Relaxed structures: Pnnm CuSe2(101) on P-4m2 CdZnTe2(100) [zincblende (110)]

3 cells of CuSe2(101) on 4 of CdZnTe2(100), with [1-1-1] along [010]; the film is strained by +0.8% and −3.3% in the plane and +2.1% along its normal. The learned potential PET-MAD placed the film on the substrate, for up to three pairs of terminations. DFT then relaxed up to 6 Å on each side of the interface, with the rest of the substrate held and the rest of the film rigid, and the same atoms of each slab alone.

The interface (20 Cd, 24 Cu, 48 Se, 40 Te and 20 Zn atoms), relaxed in r2SCAN+rVV10:
152
Lattice="-8.861 0 0 -4.4305 -12.7613 0 0 0 46.08" pbc="T T F"
Te -11.08 -8.296 6.717
Te -6.65 -8.296 6.717
Te -6.65 -1.916 6.717
Te -2.219 -1.916 6.717
Cd -8.865 -6.842 7.436
Cd -4.434 -6.842 7.436
Cd -8.865 -0.461 7.436
Cd -4.434 -0.461 7.436
Zn -11.079 -9.532 9.023
Zn -6.648 -9.532 9.023
Zn -6.648 -3.151 9.023
Zn -2.218 -3.151 9.023
Te -8.864 -11.014 9.082
Te -4.434 -11.014 9.082
Te -8.864 -4.633 9.082
Te -4.434 -4.633 9.082
Te -11.076 -8.108 11.286
Te -6.646 -8.108 11.286
Cd -8.861 -6.381 11.286
Cd -4.431 -6.381 11.286
Te -6.646 -1.727 11.286
Te -2.215 -1.727 11.286
Cd -4.431 0 11.286
Cd 0 0 11.286
Te -8.861 -11.034 13.502
Te -4.431 -11.034 13.502
Zn -11.076 -9.571 13.502
Zn -6.646 -9.571 13.502
Te -8.861 -4.653 13.502
Te -4.431 -4.653 13.502
Zn -6.646 -3.19 13.502
Zn -2.215 -3.19 13.502
Te -11.076 -8.108 15.717
Te -6.646 -8.108 15.717
Cd -8.861 -6.381 15.717
Cd -4.431 -6.381 15.717
Te -6.646 -1.727 15.717
Te -2.215 -1.727 15.717
Cd -4.431 0 15.717
Cd 0 0 15.717
Te -8.861 -11.034 17.932
Te -4.431 -11.034 17.932
Zn -11.076 -9.571 17.932
Zn -6.646 -9.571 17.932
Te -8.861 -4.653 17.932
Te -4.431 -4.653 17.932
Zn -6.646 -3.19 17.932
Zn -2.215 -3.19 17.932
Te -11.076 -8.108 20.147
Te -6.646 -8.108 20.147
Cd -8.861 -6.381 20.147
Cd -4.431 -6.381 20.147
Te -6.646 -1.727 20.147
Te -2.215 -1.727 20.147
Cd -4.431 0 20.147
Cd 0 0 20.147
Zn -11.075 -9.735 22.255
Zn -6.625 -9.731 22.266
Te -8.855 -4.501 22.28
Te -4.429 -4.517 22.289
Te -4.419 -11.189 22.439
Zn -2.224 -3.07 22.435
Te -8.85 -11.174 22.474
Zn -6.63 -3.045 22.473
Te -6.551 -8.012 24.24
Cd -8.869 -6.531 24.15
Te -11.127 -8.104 24.298
Cd -4.366 -6.296 24.396
Te -2.233 -1.739 24.767
Cd -8.861 -0.026 24.82
Te -6.609 -1.752 24.855
Cd -8.838 -12.655 24.973
Zn -11.223 -9.358 26.578
Zn -6.523 -9.063 26.609
Te -8.907 -5.242 26.598
Zn -6.684 -3.789 26.616
Zn -2.097 -3.597 26.652
Te -4.557 -10.809 26.84
Te -8.799 -10.44 26.802
Te -4.332 -4.981 26.826
Se -6.358 -7.485 28.618
Se -2.893 -8.331 28.842
Se -7.326 -12.742 28.988
Cu -8.507 -6.242 29.11
Se -7.247 -3.941 29.121
Se -1.834 -2.975 29.101
Se -10.836 -11.645 29.208
Cu -4.044 -6.131 29.266
Cu -8.546 -10.626 29.485
Cu -4.168 -10.533 29.552
Se -9.639 -8.311 29.912
Cu -8.496 -2.036 29.865
Cu -3.956 -1.95 29.881
Se -6.359 -9.393 30.034
Se -10.639 -5.175 29.973
Se -5.283 -12.693 30.183
Se -5.142 -4.057 30.238
Se -6.304 -0.919 30.27
Se -4.477 -6.866 31.933
Se -8.892 -11.071 31.965
Se -12.351 -10.088 32.001
Se -7.879 -5.899 31.984
Se -8.943 -2.63 32.236
Se -3.449 -1.57 32.254
Cu -10.085 -8.981 32.511
Cu -10.089 -4.833 32.478
Cu -5.678 -8.953 32.554
Cu -5.653 -4.781 32.611
Cu -1.222 -0.44 32.627
Cu -5.677 -0.475 32.661
Se -2.433 -6.92 33.104
Se -12.291 -12.099 33.155
Se -6.867 -11.078 33.157
Se -7.866 -7.875 33.179
Se -3.378 -3.688 33.223
Se -6.837 -2.678 33.254
Se -10.489 -9.64 35.074
Se -5.017 -8.621 35.079
Se -6.059 -5.387 35.074
Se -9.447 -4.367 35.079
Se -1.628 -1.133 35.074
Se -5.017 -0.113 35.079
Cu -11.63 -11.755 35.691
Cu -7.254 -11.809 35.697
Cu -2.824 -7.556 35.697
Cu -7.2 -7.501 35.691
Cu -7.254 -3.302 35.697
Cu -2.769 -3.248 35.691
Se -5.011 -10.701 36.128
Se -8.384 -9.662 36.141
Se -9.441 -6.447 36.128
Se -3.953 -5.408 36.141
Se -5.011 -2.193 36.128
Se -8.384 -1.155 36.141
Se -7.668 -12.41 38.298
Se -11.043 -11.361 38.252
Se -3.237 -8.156 38.298
Se -6.612 -7.108 38.252
Se -7.668 -3.902 38.298
Se -2.181 -2.854 38.252
Cu -4.505 -10.334 38.52
Cu -8.762 -10.175 38.53
Cu -8.935 -6.08 38.52
Cu -4.332 -5.921 38.53
Cu -4.505 -1.826 38.52
Cu -8.762 -1.667 38.53
Se -5.524 -12.437 39.347
Se -6.581 -9.207 39.291
Se -9.955 -8.184 39.347
Se -2.15 -4.953 39.291
Se -5.524 -3.93 39.347
Se -6.581 -0.699 39.291

The strained slab of Pnnm CuSe2(101) alone (24 Cu and 48 Se atoms), relaxed in r2SCAN+rVV10:
72
Lattice="-8.861 0 0 -4.4305 -12.7613 0 0 0 24" pbc="T T F"
Se -7.402 -12.576 6.807
Se -2.972 -8.322 6.806
Se -7.402 -4.068 6.807
Se -10.759 -11.539 6.877
Se -6.329 -7.285 6.876
Se -1.898 -3.031 6.876
Cu -8.563 -10.598 7.597
Cu -3.966 -10.428 7.613
Cu -4.132 -6.345 7.597
Cu -8.397 -6.174 7.613
Cu -8.562 -2.091 7.598
Cu -3.966 -1.92 7.614
Se -5.244 -12.595 7.836
Se -9.675 -8.341 7.835
Se -5.244 -4.088 7.836
Se -6.302 -9.38 7.913
Se -1.871 -5.127 7.914
Se -6.302 -0.873 7.915
Se -8.954 -11.086 9.996
Se -12.338 -10.056 10.006
Se -4.524 -6.832 9.996
Se -7.908 -5.802 10.006
Se -8.954 -2.579 9.996
Se -3.477 -1.548 10.006
Cu -5.719 -9.009 10.416
Cu -10.067 -8.919 10.379
Cu -10.15 -4.755 10.416
Cu -5.637 -4.665 10.379
Cu -5.72 -0.501 10.415
Cu -1.206 -0.411 10.379
Se -12.3 -12.132 11.047
Se -7.87 -7.878 11.047
Se -3.439 -3.624 11.048
Se -6.859 -11.131 11.06
Se -2.429 -6.877 11.059
Se -6.859 -2.624 11.06
Se -10.509 -9.624 12.96
Se -5.036 -8.604 12.965
Se -6.078 -5.37 12.96
Se -9.467 -4.351 12.965
Se -1.648 -1.117 12.96
Se -5.036 -0.097 12.965
Cu -7.274 -11.793 13.583
Cu -11.65 -11.739 13.577
Cu -7.219 -7.485 13.577
Cu -2.843 -7.539 13.583
Cu -7.274 -3.285 13.583
Cu -2.789 -3.231 13.577
Se -5.03 -10.684 14.014
Se -8.403 -9.646 14.028
Se -9.461 -6.431 14.014
Se -3.973 -5.392 14.028
Se -5.03 -2.177 14.014
Se -8.403 -1.138 14.028
Se -11.062 -11.345 16.138
Se -6.632 -7.091 16.138
Se -2.201 -2.838 16.138
Se -7.687 -12.393 16.185
Se -3.257 -8.139 16.185
Se -7.687 -3.886 16.185
Cu -4.524 -10.317 16.407
Cu -8.782 -10.158 16.416
Cu -8.955 -6.064 16.407
Cu -4.351 -5.904 16.416
Cu -4.524 -1.81 16.407
Cu -8.782 -1.651 16.416
Se -5.544 -12.421 17.233
Se -6.601 -9.191 17.177
Se -9.975 -8.167 17.233
Se -2.17 -4.937 17.177
Se -5.544 -3.913 17.233
Se -6.601 -0.683 17.177

The interface (20 Cd, 24 Cu, 48 Se, 40 Te and 20 Zn atoms), relaxed in r2SCAN+rVV10:
152
Lattice="-8.861 0 0 -4.4305 -12.7613 0 0 0 46.08" pbc="T T F"
Te -8.863 -11.117 6.533
Te -4.432 -11.117 6.533
Te -8.863 -4.736 6.533
Te -4.432 -4.736 6.533
Zn -11.08 -9.983 7.322
Zn -6.649 -9.983 7.322
Zn -6.649 -3.603 7.322
Zn -2.219 -3.603 7.322
Cd -8.86 -12.674 8.877
Cd -4.429 -12.674 8.877
Cd -8.86 -6.293 8.877
Cd -4.429 -6.293 8.877
Te -11.077 -8.044 9.047
Te -6.646 -8.044 9.047
Te -6.646 -1.663 9.047
Te -2.216 -1.663 9.047
Te -8.861 -11.034 11.202
Te -4.431 -11.034 11.202
Zn -11.076 -9.571 11.202
Zn -6.646 -9.571 11.202
Te -8.861 -4.653 11.202
Te -4.431 -4.653 11.202
Zn -6.646 -3.19 11.202
Zn -2.215 -3.19 11.202
Te -11.076 -8.108 13.417
Te -6.646 -8.108 13.417
Cd -8.861 -6.381 13.417
Cd -4.431 -6.381 13.417
Te -6.646 -1.727 13.417
Te -2.215 -1.727 13.417
Cd -4.431 0 13.417
Cd 0 0 13.417
Te -8.861 -11.034 15.632
Te -4.431 -11.034 15.632
Zn -11.076 -9.571 15.632
Zn -6.646 -9.571 15.632
Te -8.861 -4.653 15.632
Te -4.431 -4.653 15.632
Zn -6.646 -3.19 15.632
Zn -2.215 -3.19 15.632
Te -11.076 -8.108 17.847
Te -6.646 -8.108 17.847
Cd -8.861 -6.381 17.847
Cd -4.431 -6.381 17.847
Te -6.646 -1.727 17.847
Te -2.215 -1.727 17.847
Cd -4.431 0 17.847
Cd 0 0 17.847
Te -8.861 -11.034 20.063
Te -4.431 -11.034 20.063
Zn -11.076 -9.571 20.063
Zn -6.646 -9.571 20.063
Te -8.861 -4.653 20.063
Te -4.431 -4.653 20.063
Zn -6.646 -3.19 20.063
Zn -2.215 -3.19 20.063
Cd -8.867 -6.48 22.207
Cd -4.412 -6.464 22.234
Te -6.632 -1.617 22.211
Te -2.225 -1.611 22.224
Te -11.073 -8.194 22.312
Te -6.638 -8.177 22.306
Cd -4.433 -12.664 22.354
Cd -8.856 -12.614 22.397
Te -8.876 -4.63 24.295
Te -4.365 -4.601 24.317
Zn -6.626 -3.253 24.255
Zn -2.174 -3.122 24.374
Zn -11.11 -9.5 24.646
Zn -6.638 -9.499 24.644
Te -4.437 -11.031 24.675
Te -8.871 -11.017 24.758
Cd -8.998 -6.317 26.476
Cd -4.471 -0.478 26.49
Te -6.604 -7.747 26.619
Te -6.687 -2.185 26.626
Cd -8.75 -0.306 26.575
Cd -4.313 -6.096 26.655
Te -2.128 -1.96 26.735
Te -11.162 -8.021 26.811
Se -4.07 -4.262 28.834
Se -9.543 -5.189 28.987
Se -5.074 -9.456 29.145
Se -12.886 -12.525 29.28
Cu -6.218 -3.031 29.34
Cu -1.837 -2.982 29.334
Se -5.04 -0.748 29.265
Se -8.517 -8.37 29.395
Cu -6.249 -7.4 29.816
Cu -10.688 -7.296 29.829
Cu -10.677 -11.577 30.014
Cu -6.137 -11.47 30.007
Se -7.371 -5.157 30
Se -8.432 -1.983 30.084
Se -4.059 -6.202 30.218
Se -11.86 -9.461 30.34
Se -2.896 -0.867 30.296
Se -8.46 -10.454 30.376
Se -2.214 -3.67 32.112
Se -5.631 -2.695 32.108
Se -10.045 -6.884 32.248
Se -6.631 -7.891 32.259
Se -11.107 -12.199 32.382
Se -5.615 -11.138 32.394
Cu -7.837 -1.639 32.62
Cu -7.786 -5.752 32.652
Cu -3.415 -5.761 32.715
Cu -3.374 -1.575 32.714
Cu -7.847 -10.079 32.814
Cu -12.229 -10.004 32.78
Se -10.005 -8.928 33.348
Se -5.603 -4.668 33.318
Se -9.029 -3.715 33.277
Se -8.993 -12.261 33.392
Se -4.572 -7.899 33.376
Se -1.114 -0.492 33.365
Se -3.775 -10.71 35.238
Se -7.163 -9.691 35.243
Se -8.205 -6.457 35.238
Se -2.733 -5.437 35.243
Se -3.775 -2.203 35.238
Se -7.163 -1.183 35.243
Cu -9.346 -8.572 35.855
Cu -4.97 -8.626 35.861
Cu -9.401 -4.372 35.861
Cu -4.916 -4.318 35.855
Cu -4.97 -0.118 35.861
Cu -0.485 -0.064 35.855
Se -7.157 -11.771 36.292
Se -10.53 -10.732 36.306
Se -2.727 -7.517 36.292
Se -6.1 -6.479 36.306
Se -7.157 -3.263 36.292
Se -1.669 -2.225 36.306
Se -4.328 -12.432 38.416
Se -8.758 -8.178 38.416
Se -4.328 -3.924 38.416
Se -5.384 -9.226 38.463
Se -9.814 -4.972 38.463
Se -5.384 -0.719 38.463
Cu -6.651 -11.404 38.685
Cu -10.909 -11.245 38.694
Cu -11.082 -7.15 38.685
Cu -6.478 -6.991 38.694
Cu -6.651 -2.896 38.685
Cu -2.048 -2.737 38.694
Se -8.727 -10.277 39.455
Se -3.24 -9.254 39.511
Se -4.297 -6.023 39.455
Se -7.671 -5 39.511
Se -8.727 -1.77 39.455
Se -3.24 -0.746 39.511
